Relaxed structures from a DFT study of interstitial O at the (011) twin boundary in MnP-type NiSi

They can include metastable forms and reference structures, such as a clean host or a free molecule. Learned potentials proposed many of the starting structures, and made any amorphous part.

A periodic cell (Ni80OSi80), relaxed in r2SCAN with the first 24 atoms held:
161
Lattice="5.111 6.4961 0 -5.111 6.4961 0 0 0 28.746" pbc="T T T"
Ni 1.278 2.086 0
Ni -1.278 2.733 0
Ni -1.278 5.334 0
Ni 3.833 5.334 0
Ni -3.833 5.981 0
Ni 1.278 5.981 0
Ni 1.278 8.582 0
Ni -1.278 9.229 0
Si -0.401 0.762 0.951
Si 0.401 4.01 0.951
Si -0.401 7.258 0.951
Si 0.401 10.507 0.951
Si -2.846 5.54 1.96
Si 2.265 5.54 1.96
Si -2.265 8.788 1.96
Si 2.846 8.788 1.96
Si -0.291 2.292 26.787
Si 0.291 5.54 26.787
Si -0.291 8.788 26.787
Si 0.291 12.036 26.787
Si -2.956 4.011 27.796
Si 2.155 4.01 27.796
Si -2.155 7.258 27.796
Si 2.956 7.258 27.796
Ni -1.217 4.212 2.672
Ni -3.893 7.461 2.675
Ni 1.218 7.46 2.672
Ni -1.216 10.709 2.674
Ni 1.317 3.664 3.064
Ni -1.316 6.912 3.065
Ni 3.796 6.912 3.061
Ni 1.318 10.161 3.062
Si -0.346 2.344 3.827
Si 0.346 5.593 3.825
Si -0.343 8.841 3.823
Si 0.348 12.09 3.825
Si -2.181 3.993 4.772
Si 2.93 3.987 4.772
Si -2.925 7.238 4.775
Si 2.191 7.239 4.77
Ni 1.243 2.691 5.565
Ni -1.239 5.942 5.569
Ni 3.874 5.939 5.561
Ni 1.245 9.191 5.562
Ni -1.315 2.108 5.904
Ni 1.323 5.35 5.895
Ni -3.792 5.353 5.902
Ni -1.312 8.598 5.896
Si 0.364 0.804 6.674
Si -0.361 4.055 6.67
Si 0.376 7.304 6.664
Si -0.358 10.545 6.673
Si -2.199 5.687 7.643
Si 2.927 5.678 7.632
Si -2.912 8.92 7.634
Si 2.191 8.937 7.638
Ni 1.253 4.372 8.394
Ni -1.223 7.635 8.393
Ni 3.87 7.63 8.402
Ni 1.237 10.875 8.422
Ni -1.314 3.788 8.739
Ni 1.338 7.053 8.742
Ni -1.308 10.283 8.746
Ni -3.804 7.045 8.752
Si 0.359 2.496 9.535
Si -0.328 5.746 9.469
Si -0.396 12.241 9.533
Si 0.38 8.988 9.568
Si -2.899 4.146 10.501
Si 2.217 4.136 10.482
Si -2.182 7.368 10.473
Si 2.906 7.406 10.497
Ni -3.913 6.081 11.225
Ni -1.223 2.831 11.293
Ni 1.259 6.078 11.305
Ni -1.242 9.312 11.275
Ni -1.237 5.504 11.447
Ni 1.361 2.203 11.597
Ni 3.751 5.52 11.648
Ni 1.378 8.796 11.683
Si 0.383 4.134 12.306
Si -0.334 0.959 12.37
Si -0.257 7.483 12.383
Si 0.261 10.662 12.381
O -1.707 5.576 13.371
Si 2.138 5.715 13.426
Si -3.333 5.814 13.38
Si -2.189 9.001 13.416
Si 2.994 8.988 13.465
Ni 1.251 3.794 14.362
Ni 3.833 6.989 14.361
Ni -1.228 7.148 14.443
Ni 1.272 7.624 14.367
Ni 1.242 10.249 14.378
Ni -1.305 10.894 14.413
Ni -3.803 7.66 14.524
Ni -1.282 4.229 14.748
Si -0.372 2.383 15.421
Si 0.424 5.721 15.427
Si -0.397 8.999 15.388
Si 0.36 12.197 15.411
Si 2.825 7.386 16.345
Si 2.252 4.14 16.36
Si -2.902 4.159 16.399
Si -2.256 7.415 16.404
Ni 1.214 2.217 17.149
Ni -1.228 5.489 17.118
Ni 3.873 5.469 17.14
Ni 1.212 8.723 17.135
Ni -1.332 2.781 17.499
Ni -3.815 6.039 17.501
Ni 1.327 6.035 17.519
Ni -1.326 9.289 17.504
Si -0.374 0.854 18.263
Si 0.344 4.101 18.257
Si -0.357 7.349 18.264
Si 0.343 10.598 18.273
Si -2.197 5.719 19.208
Si 2.921 5.719 19.228
Si -2.926 8.967 19.229
Si 2.183 8.967 19.218
Ni -1.247 3.774 20.001
Ni -3.877 7.02 20.004
Ni 1.235 7.019 20.009
Ni -1.245 10.266 20.01
Ni 1.31 4.361 20.339
Ni -1.321 7.605 20.346
Ni 3.787 7.611 20.342
Ni 1.313 10.855 20.346
Si 0.357 2.415 21.11
Si -0.37 5.658 21.108
Si 0.359 8.907 21.114
Si -0.367 12.16 21.113
Si -2.194 4.04 22.078
Si 2.913 4.041 22.079
Si -2.926 7.29 22.078
Si 2.191 7.288 22.08
Ni -1.241 2.093 22.848
Ni -3.876 5.342 22.847
Ni 1.234 5.342 22.846
Ni -1.242 8.589 22.846
Ni 1.31 2.682 23.184
Ni -1.318 5.93 23.181
Ni 3.794 5.928 23.188
Ni 1.312 9.178 23.185
Si 0.367 0.732 23.975
Si -0.373 3.981 23.975
Si 0.366 7.229 23.974
Si -0.372 10.474 23.975
Si -2.903 5.589 24.921
Si 2.207 5.59 24.923
Si -2.211 8.838 24.922
Si 2.901 8.838 24.923
Ni 1.238 3.661 25.685
Ni -1.241 6.909 25.685
Ni 3.87 6.909 25.686
Ni 1.239 10.157 25.685
Ni -1.338 4.211 26.074
Ni -3.774 7.459 26.074
Ni 1.336 7.459 26.072
Ni -1.339 10.707 26.072

A periodic cell (Ni80OSi80), relaxed in r2SCAN with the first 24 atoms held:
161
Lattice="5.111 6.4961 0 -5.111 6.4961 0 0 0 28.746" pbc="T T T"
Ni 1.278 2.086 0
Ni -1.278 2.733 0
Ni -1.278 5.334 0
Ni 3.833 5.334 0
Ni -3.833 5.981 0
Ni 1.278 5.981 0
Ni 1.278 8.582 0
Ni -1.278 9.229 0
Si -0.401 0.762 0.951
Si 0.401 4.01 0.951
Si -0.401 7.258 0.951
Si 0.401 10.507 0.951
Si -2.846 5.54 1.96
Si 2.265 5.54 1.96
Si -2.265 8.788 1.96
Si 2.846 8.788 1.96
Si -0.291 2.292 26.787
Si 0.291 5.54 26.787
Si -0.291 8.788 26.787
Si 0.291 12.036 26.787
Si -2.956 4.011 27.796
Si 2.155 4.01 27.796
Si -2.155 7.258 27.796
Si 2.956 7.258 27.796
Ni -1.218 4.208 2.67
Ni -3.893 7.456 2.672
Ni 1.217 7.457 2.675
Ni -1.219 10.703 2.672
Ni 1.315 3.657 3.062
Ni -1.317 6.904 3.06
Ni 3.794 6.904 3.06
Ni 1.314 10.152 3.061
Si -0.346 2.336 3.82
Si 0.343 5.584 3.819
Si -0.349 8.831 3.822
Si 0.345 12.081 3.818
Si -2.187 3.959 4.767
Si 2.922 3.96 4.769
Si -2.927 7.212 4.77
Si 2.183 7.207 4.769
Ni 1.237 2.665 5.565
Ni -1.245 5.908 5.556
Ni 3.867 5.907 5.553
Ni 1.24 9.155 5.557
Ni -1.319 2.07 5.89
Ni -3.796 5.318 5.89
Ni 1.312 5.32 5.893
Ni -1.322 8.568 5.898
Si 0.358 0.767 6.655
Si -0.374 4.018 6.662
Si 0.355 7.265 6.664
Si -0.367 10.514 6.654
Si -2.197 5.628 7.627
Si 2.916 5.628 7.626
Si -2.927 8.871 7.634
Si 2.196 8.867 7.625
Ni 1.233 4.316 8.386
Ni -1.251 7.576 8.406
Ni 3.878 7.574 8.397
Ni 1.238 10.813 8.383
Ni -1.319 3.735 8.741
Ni -3.799 6.981 8.725
Ni 1.313 6.977 8.729
Ni -1.317 10.23 8.727
Si 0.357 2.426 9.548
Si -0.381 5.687 9.505
Si 0.368 8.925 9.5
Si -0.353 12.174 9.496
Si -2.935 4.043 10.474
Si 2.201 4.041 10.455
Si -2.244 7.31 10.479
Si 2.928 7.284 10.467
Ni 1.239 5.989 11.196
Ni -1.235 9.228 11.216
Ni -1.27 2.717 11.259
Ni -3.894 5.987 11.264
Ni -1.379 5.424 11.584
Ni 3.802 5.391 11.559
Ni 1.328 8.643 11.578
Ni 1.313 2.189 11.656
Si 0.284 4.128 12.233
Si -0.332 7.347 12.323
Si -0.305 0.825 12.442
Si 0.325 10.569 12.351
Si 2.268 5.676 13.266
Si -2.117 8.834 13.329
Si -2.989 5.667 13.377
Si 2.922 8.84 13.359
Ni 1.281 3.534 14.098
Ni -1.322 4.291 14.127
Ni 1.223 7.593 14.127
Ni -1.257 10.796 14.216
Ni -1.3 6.964 14.372
Ni -3.844 7.553 14.357
Ni 1.273 10.201 14.374
Ni 3.808 6.952 14.468
Si 0.359 5.585 14.761
Si -0.403 2.468 15.309
Si -0.356 8.894 15.321
Si 0.402 12.153 15.335
Si 2.474 4.057 16.049
O 1.234 5.243 16.122
Si -2.79 4.189 16.305
Si -2.237 7.404 16.369
Si 2.893 7.492 16.452
Ni 1.258 2.323 17.051
Ni 3.948 5.537 17.105
Ni 1.214 8.799 17.089
Ni -1.28 5.516 17.267
Ni -1.276 2.873 17.468
Ni -3.792 6.073 17.454
Ni -1.326 9.351 17.461
Ni 1.336 6.188 17.738
Si -0.306 0.935 18.237
Si 0.36 10.649 18.239
Si 0.343 4.158 18.329
Si -0.38 7.442 18.279
Si 2.976 5.77 19.225
Si -2.917 9.025 19.174
Si 2.19 9.015 19.184
Si -2.21 5.776 19.259
Ni -1.252 3.807 20.016
Ni -3.876 7.081 20.005
Ni 1.259 7.086 20.041
Ni -1.228 10.304 20.002
Ni 3.805 7.658 20.337
Ni 1.311 10.902 20.339
Ni 1.337 4.416 20.356
Ni -1.32 7.663 20.364
Si 0.374 2.466 21.104
Si -0.358 5.708 21.113
Si 0.371 8.956 21.123
Si -0.362 12.202 21.108
Si -2.2 4.075 22.081
Si 2.927 4.071 22.078
Si -2.925 7.327 22.084
Si 2.202 7.328 22.091
Ni -1.229 2.132 22.843
Ni -3.875 5.375 22.849
Ni 1.245 5.375 22.852
Ni -1.236 8.62 22.853
Ni 1.317 2.717 23.183
Ni -1.315 5.96 23.183
Ni 3.803 5.959 23.184
Ni 1.319 9.211 23.196
Si 0.372 0.765 23.979
Si -0.369 4.012 23.976
Si 0.374 7.256 23.977
Si -0.369 10.504 23.981
Si -2.901 5.598 24.922
Si 2.213 5.599 24.923
Si -2.211 8.847 24.923
Si 2.905 8.847 24.922
Ni 1.239 3.67 25.685
Ni -1.238 6.917 25.684
Ni 3.874 6.917 25.686
Ni 1.241 10.164 25.688
Ni -1.337 4.215 26.077
Ni -3.772 7.463 26.08
Ni 1.34 7.464 26.078
Ni -1.339 10.712 26.078

A periodic cell (Ni80OSi80), relaxed in r2SCAN with the first 24 atoms held:
161
Lattice="5.111 6.4961 0 -5.111 6.4961 0 0 0 28.746" pbc="T T T"
Ni 1.278 2.086 0
Ni -1.278 2.733 0
Ni -1.278 5.334 0
Ni 3.833 5.334 0
Ni -3.833 5.981 0
Ni 1.278 5.981 0
Ni 1.278 8.582 0
Ni -1.278 9.229 0
Si -0.401 0.762 0.951
Si 0.401 4.01 0.951
Si -0.401 7.258 0.951
Si 0.401 10.507 0.951
Si -2.846 5.54 1.96
Si 2.265 5.54 1.96
Si -2.265 8.788 1.96
Si 2.846 8.788 1.96
Si -0.291 2.292 26.787
Si 0.291 5.54 26.787
Si -0.291 8.788 26.787
Si 0.291 12.036 26.787
Si -2.956 4.011 27.796
Si 2.155 4.01 27.796
Si -2.155 7.258 27.796
Si 2.956 7.258 27.796
Ni -1.22 4.206 2.674
Ni -3.893 7.455 2.675
Ni 1.217 7.455 2.674
Ni -1.218 10.703 2.672
Ni 1.315 3.657 3.065
Ni -1.319 6.905 3.064
Ni 3.794 6.903 3.063
Ni 1.316 10.152 3.063
Si -0.347 2.335 3.822
Si 0.338 5.583 3.819
Si -0.343 8.83 3.821
Si 0.343 12.078 3.821
Si 2.93 3.95 4.77
Si -2.187 3.956 4.774
Si -2.928 7.201 4.773
Si 2.183 7.2 4.77
Ni 1.24 2.655 5.559
Ni -1.245 5.904 5.574
Ni 3.867 5.9 5.563
Ni 1.24 9.15 5.567
Ni -1.322 2.061 5.893
Ni -3.798 5.308 5.893
Ni 1.313 5.303 5.88
Ni -1.314 8.558 5.892
Si 0.363 0.762 6.661
Si -0.371 4.005 6.657
Si 0.376 7.254 6.66
Si -0.366 10.503 6.674
Si -2.199 5.604 7.646
Si 2.9 5.614 7.624
Si -2.919 8.86 7.63
Si 2.186 8.866 7.641
Ni 1.224 4.309 8.378
Ni -1.226 7.552 8.366
Ni 3.863 7.559 8.386
Ni 1.234 10.798 8.405
Ni -1.306 3.715 8.74
Ni -3.801 6.985 8.732
Ni 1.303 6.974 8.748
Ni -1.329 10.221 8.742
Si 0.368 2.419 9.537
Si -0.385 12.17 9.501
Si -0.367 5.663 9.56
Si 0.341 8.914 9.563
Si -2.201 7.315 10.419
Si -2.867 3.975 10.471
Si 2.164 4.115 10.46
Si 2.892 7.31 10.457
Ni -3.844 5.799 11.092
Ni -1.2 2.733 11.305
Ni 1.213 6.035 11.305
Ni -1.277 9.249 11.275
Ni 1.355 2.385 11.598
Ni 3.736 5.402 11.578
Ni -1.371 5.499 11.678
Ni 1.35 8.666 11.659
Si -0.611 0.844 12.406
Si -0.337 7.421 12.405
Si 0.272 10.585 12.359
Si 0.257 4.186 12.454
O -4.059 7.167 12.597
Si 2.164 5.758 13.423
Si -2.982 5.878 13.424
Si 2.95 9.04 13.469
Si -2.145 9.072 13.466
Ni 1.276 10.388 14.344
Ni 1.287 3.803 14.399
Ni -1.29 4.466 14.416
Ni -1.279 7.093 14.399
Ni 1.249 7.7 14.359
Ni -1.262 10.981 14.408
Ni 3.77 7.072 14.475
Ni -3.711 7.747 14.832
Si 0.401 5.779 15.347
Si -0.402 2.537 15.385
Si -0.351 9.068 15.354
Si 0.384 12.281 15.374
Si -2.86 4.243 16.353
Si 2.256 4.248 16.366
Si -2.174 7.523 16.45
Si 2.819 7.516 16.411
Ni -1.213 5.563 17.103
Ni 3.883 5.58 17.098
Ni 1.233 2.336 17.162
Ni 1.212 8.828 17.153
Ni -1.325 2.895 17.491
Ni -3.79 6.147 17.465
Ni 1.308 6.123 17.486
Ni -1.295 9.397 17.484
Si -0.357 0.954 18.252
Si 0.355 4.194 18.262
Si -0.344 7.444 18.27
Si 0.361 10.721 18.253
Si -2.19 5.793 19.194
Si 2.926 5.794 19.198
Si -2.906 9.049 19.219
Si 2.19 9.049 19.223
Ni -1.236 3.847 19.997
Ni -3.866 7.097 19.988
Ni 1.244 7.091 19.999
Ni -1.229 10.348 19.996
Ni 1.324 4.434 20.342
Ni -1.312 7.672 20.345
Ni 3.796 7.676 20.337
Ni 1.322 10.934 20.337
Si 0.367 2.482 21.102
Si -0.361 5.725 21.11
Si 0.366 8.981 21.11
Si -0.359 12.229 21.106
Si -2.191 4.082 22.072
Si 2.926 4.085 22.072
Si -2.92 7.331 22.069
Si 2.195 7.332 22.073
Ni -1.234 2.133 22.843
Ni -3.871 5.383 22.842
Ni 1.241 5.382 22.842
Ni -1.235 8.628 22.844
Ni 1.318 2.719 23.179
Ni -1.314 5.967 23.182
Ni 3.8 5.967 23.183
Ni 1.318 9.213 23.186
Si 0.374 0.768 23.974
Si -0.368 4.015 23.972
Si 0.372 7.261 23.974
Si -0.367 10.511 23.974
Si -2.903 5.6 24.92
Si 2.21 5.601 24.919
Si -2.208 8.848 24.918
Si 2.904 8.849 24.919
Ni 1.24 3.669 25.684
Ni -1.238 6.918 25.684
Ni 3.874 6.918 25.684
Ni 1.24 10.165 25.686
Ni -1.338 4.217 26.072
Ni -3.771 7.465 26.076
Ni 1.34 7.465 26.074
Ni -1.339 10.713 26.073

A periodic cell (Ni80OSi80), relaxed in r2SCAN with the first 24 atoms held:
161
Lattice="5.111 6.4961 0 -5.111 6.4961 0 0 0 28.746" pbc="T T T"
Ni 1.278 2.086 0
Ni -1.278 2.733 0
Ni -1.278 5.334 0
Ni 3.833 5.334 0
Ni -3.833 5.981 0
Ni 1.278 5.981 0
Ni 1.278 8.582 0
Ni -1.278 9.229 0
Si -0.401 0.762 0.951
Si 0.401 4.01 0.951
Si -0.401 7.258 0.951
Si 0.401 10.507 0.951
Si -2.846 5.54 1.96
Si 2.265 5.54 1.96
Si -2.265 8.788 1.96
Si 2.846 8.788 1.96
Si -0.291 2.292 26.787
Si 0.291 5.54 26.787
Si -0.291 8.788 26.787
Si 0.291 12.036 26.787
Si -2.956 4.011 27.796
Si 2.155 4.01 27.796
Si -2.155 7.258 27.796
Si 2.956 7.258 27.796
Ni -1.215 4.219 2.682
Ni -3.89 7.46 2.684
Ni 1.22 7.46 2.68
Ni -1.213 10.714 2.674
Ni 1.319 3.671 3.065
Ni -1.312 6.918 3.073
Ni 3.8 6.912 3.064
Ni 1.325 10.168 3.067
Si -0.347 2.351 3.826
Si 0.348 5.596 3.85
Si -0.334 8.852 3.825
Si 0.353 12.091 3.848
Si -2.174 4.021 4.787
Si 2.929 4.009 4.777
Si -2.918 7.254 4.788
Si 2.193 7.253 4.779
Ni 1.235 2.718 5.564
Ni -1.232 5.962 5.605
Ni 3.875 5.952 5.576
Ni 1.259 9.214 5.579
Ni -1.315 2.129 5.907
Ni -3.779 5.374 5.939
Ni 1.321 5.372 5.936
Ni -1.305 8.628 5.885
Si 0.357 0.831 6.659
Si -0.363 4.065 6.72
Si 0.391 7.341 6.677
Si -0.348 10.56 6.696
Si -2.929 8.955 7.62
Si -2.16 5.707 7.701
Si 2.943 5.694 7.662
Si 2.232 8.981 7.662
Ni -1.226 7.7 8.334
Ni 1.265 4.38 8.448
Ni 3.896 7.648 8.428
Ni 1.253 10.899 8.463
Ni -3.811 7.04 8.729
Ni -1.293 3.861 8.84
Ni 1.36 7.085 8.757
Ni -1.31 10.291 8.766
Si -0.28 5.815 9.525
Si 0.347 2.51 9.617
Si 0.375 9.006 9.582
Si -0.369 12.233 9.586
Si -2.474 7.608 10.398
Si 2.246 4.151 10.528
Si 2.981 7.431 10.515
Si -2.939 4.085 10.573
O -1.182 6.541 10.857
Ni -1.221 2.818 11.344
Ni 1.44 6.07 11.299
Ni -1.263 9.334 11.313
Ni -3.969 6.023 11.365
Ni 3.822 5.536 11.702
Ni 1.298 8.701 11.688
Ni 1.335 2.318 11.787
Ni -1.667 5.144 12.192
Si 0.337 4.311 12.366
Si -0.24 7.22 12.352
Si -0.303 0.967 12.463
Si 0.258 10.617 12.459
Si 2.183 5.708 13.449
Si -2.132 8.917 13.424
Si 2.929 8.99 13.452
Si -3.141 5.714 13.618
Ni 1.266 3.713 14.328
Ni -1.3 6.941 14.315
Ni 3.812 6.987 14.406
Ni -3.867 7.646 14.496
Ni 1.288 7.608 14.467
Ni 1.211 10.187 14.454
Ni -1.31 10.834 14.454
Ni -1.353 4.365 14.552
Si 0.38 5.666 15.326
Si -0.44 8.876 15.349
Si -0.425 2.457 15.372
Si 0.318 12.187 15.421
Si 2.233 4.116 16.328
Si -2.276 7.363 16.339
Si -2.878 4.147 16.395
Si 2.836 7.395 16.374
Ni 1.202 2.2 17.096
Ni -1.232 5.454 17.1
Ni 3.846 5.453 17.12
Ni 1.194 8.72 17.083
Ni 1.296 6.008 17.45
Ni -1.333 2.767 17.495
Ni -3.818 6.018 17.498
Ni -1.345 9.251 17.463
Si 0.343 4.078 18.238
Si -0.359 7.33 18.229
Si 0.316 10.576 18.245
Si -0.372 0.836 18.255
Si -2.2 5.696 19.195
Si 2.893 5.702 19.2
Si -2.943 8.943 19.19
Si 2.164 8.948 19.19
Ni -1.257 3.75 19.989
Ni -3.884 6.998 19.991
Ni 1.22 7.002 19.988
Ni -1.263 10.247 19.987
Ni 1.301 4.338 20.321
Ni -1.33 7.589 20.311
Ni 3.774 7.59 20.327
Ni 1.298 10.836 20.322
Si 0.35 2.392 21.095
Si -0.378 5.641 21.092
Si 0.346 8.892 21.093
Si -0.38 12.139 21.093
Si -2.203 4.03 22.063
Si 2.904 4.029 22.064
Si -2.927 7.278 22.062
Si 2.178 7.278 22.065
Ni -1.25 2.083 22.834
Ni -3.883 5.331 22.833
Ni 1.227 5.331 22.835
Ni -1.248 8.58 22.832
Ni 1.305 2.67 23.172
Ni -1.323 5.919 23.169
Ni 3.787 5.919 23.17
Ni 1.304 9.169 23.168
Si 0.36 0.723 23.964
Si -0.377 3.97 23.965
Si 0.359 7.221 23.966
Si -0.377 10.468 23.965
Si -2.905 5.586 24.912
Si 2.205 5.586 24.913
Si -2.213 8.834 24.913
Si 2.897 8.834 24.913
Ni 1.236 3.659 25.68
Ni -1.243 6.906 25.681
Ni 3.868 6.906 25.68
Ni 1.236 10.155 25.68
Ni -1.339 4.209 26.067
Ni -3.776 7.457 26.064
Ni 1.335 7.457 26.065
Ni -1.339 10.705 26.067

A periodic cell (Ni80OSi80), relaxed in r2SCAN with the first 24 atoms held:
161
Lattice="5.111 6.4961 0 -5.111 6.4961 0 0 0 28.746" pbc="T T T"
Ni 1.278 2.086 0
Ni -1.278 2.733 0
Ni -1.278 5.334 0
Ni 3.833 5.334 0
Ni -3.833 5.981 0
Ni 1.278 5.981 0
Ni 1.278 8.582 0
Ni -1.278 9.229 0
Si -0.401 0.762 0.951
Si 0.401 4.01 0.951
Si -0.401 7.258 0.951
Si 0.401 10.507 0.951
Si -2.846 5.54 1.96
Si 2.265 5.54 1.96
Si -2.265 8.788 1.96
Si 2.846 8.788 1.96
Si -0.291 2.292 26.787
Si 0.291 5.54 26.787
Si -0.291 8.788 26.787
Si 0.291 12.036 26.787
Si -2.956 4.011 27.796
Si 2.155 4.01 27.796
Si -2.155 7.258 27.796
Si 2.956 7.258 27.796
Ni -1.22 4.211 2.669
Ni -3.896 7.46 2.669
Ni 1.213 7.46 2.669
Ni -1.22 10.707 2.671
Ni 1.311 3.662 3.059
Ni -1.321 6.91 3.061
Ni 3.79 6.91 3.059
Ni 1.312 10.158 3.06
Si -0.352 2.343 3.818
Si 0.339 5.591 3.819
Si -0.352 8.838 3.822
Si 0.341 12.088 3.817
Si -2.195 3.983 4.766
Si 2.914 3.98 4.766
Si -2.936 7.232 4.768
Si 2.173 7.229 4.765
Ni 3.856 5.931 5.548
Ni 1.226 2.687 5.558
Ni -1.253 5.933 5.559
Ni 1.231 9.18 5.556
Ni -1.332 2.094 5.887
Ni -3.806 5.344 5.892
Ni 1.301 5.343 5.892
Ni -1.331 8.591 5.895
Si 0.344 0.794 6.653
Si -0.386 4.042 6.662
Si 0.351 7.293 6.663
Si -0.38 10.541 6.653
Si -2.209 5.665 7.629
Si 2.899 5.669 7.62
Si -2.942 8.911 7.627
Si 2.182 8.915 7.627
Ni 1.214 4.361 8.382
Ni -1.263 7.612 8.39
Ni 3.858 7.617 8.393
Ni 1.221 10.862 8.386
Ni -1.335 3.784 8.745
Ni -3.82 7.025 8.723
Ni 1.3 7.026 8.737
Ni -1.339 10.274 8.719
Si 0.332 2.473 9.535
Si -0.384 5.731 9.523
Si 0.347 8.976 9.493
Si -0.386 12.221 9.496
Si 2.172 4.114 10.45
Si -2.946 4.103 10.476
Si -2.258 7.358 10.461
Si 2.907 7.36 10.477
Ni -3.921 6.035 11.239
Ni 1.23 6.046 11.243
Ni -1.269 9.305 11.191
Ni -1.274 2.797 11.279
Ni 1.297 2.243 11.624
Ni -1.381 5.486 11.591
Ni 3.767 5.463 11.567
Ni 1.304 8.713 11.575
Si 0.31 4.17 12.286
Si -0.374 7.441 12.27
Si -0.31 0.883 12.409
Si 0.259 10.625 12.366
Si 2.243 5.702 13.343
Si 2.893 8.844 13.337
Si -2.171 8.98 13.318
Si -3.044 5.707 13.353
Ni -1.354 4.306 13.976
Ni 1.182 7.637 14.102
Ni -1.398 7.054 14.217
Ni 1.272 3.68 14.286
Ni -3.877 7.625 14.335
Ni 1.256 10.223 14.35
Ni 3.814 6.995 14.419
Ni -1.287 10.858 14.359
Si 0.227 5.677 14.713
Si -0.462 2.51 15.296
Si -0.382 8.898 15.315
Si 0.407 12.19 15.321
Si -2.772 4.147 16.286
Si 2.401 4.066 16.269
O 0.297 5.575 16.305
Si -2.234 7.323 16.312
Si 2.889 7.431 16.41
Ni 1.251 2.266 17.025
Ni 3.927 5.481 17.074
Ni 1.231 8.736 17.104
Ni -1.287 5.446 17.379
Ni -3.797 6.031 17.43
Ni -1.294 2.803 17.481
Ni -1.269 9.231 17.46
Ni 1.471 6.033 17.681
Si -0.301 0.881 18.235
Si 0.371 10.595 18.234
Si 0.421 4.034 18.318
Si -0.314 7.356 18.345
Si 3.011 5.719 19.24
Si -2.879 8.939 19.172
Si 2.197 8.97 19.198
Si -2.227 5.74 19.307
Ni -1.233 3.773 20.001
Ni -3.879 7.036 20.025
Ni 1.285 7.023 20.042
Ni -1.212 10.253 20.004
Ni 3.821 7.611 20.338
Ni 1.36 4.351 20.364
Ni -1.314 7.621 20.404
Ni 1.316 10.849 20.352
Si 0.378 2.426 21.107
Si -0.333 5.659 21.119
Si 0.386 8.902 21.128
Si -0.349 12.154 21.124
Si -2.183 4.045 22.075
Si 2.943 4.034 22.086
Si -2.92 7.296 22.104
Si 2.22 7.293 22.098
Ni -1.22 2.103 22.848
Ni -3.864 5.339 22.86
Ni 1.259 5.341 22.859
Ni -1.226 8.588 22.869
Ni 1.321 2.693 23.186
Ni -1.303 5.932 23.185
Ni 3.811 5.928 23.193
Ni 1.331 9.18 23.196
Si 0.376 0.739 23.984
Si -0.365 3.987 23.978
Si 0.384 7.227 23.978
Si -0.36 10.473 23.984
Si -2.894 5.59 24.929
Si 2.219 5.591 24.93
Si -2.209 8.84 24.929
Si 2.91 8.838 24.925
Ni 1.242 3.665 25.686
Ni -1.235 6.911 25.683
Ni 3.877 6.91 25.69
Ni 1.246 10.158 25.689
Ni -1.334 4.21 26.078
Ni -3.77 7.459 26.082
Ni 1.341 7.46 26.079
Ni -1.335 10.707 26.079
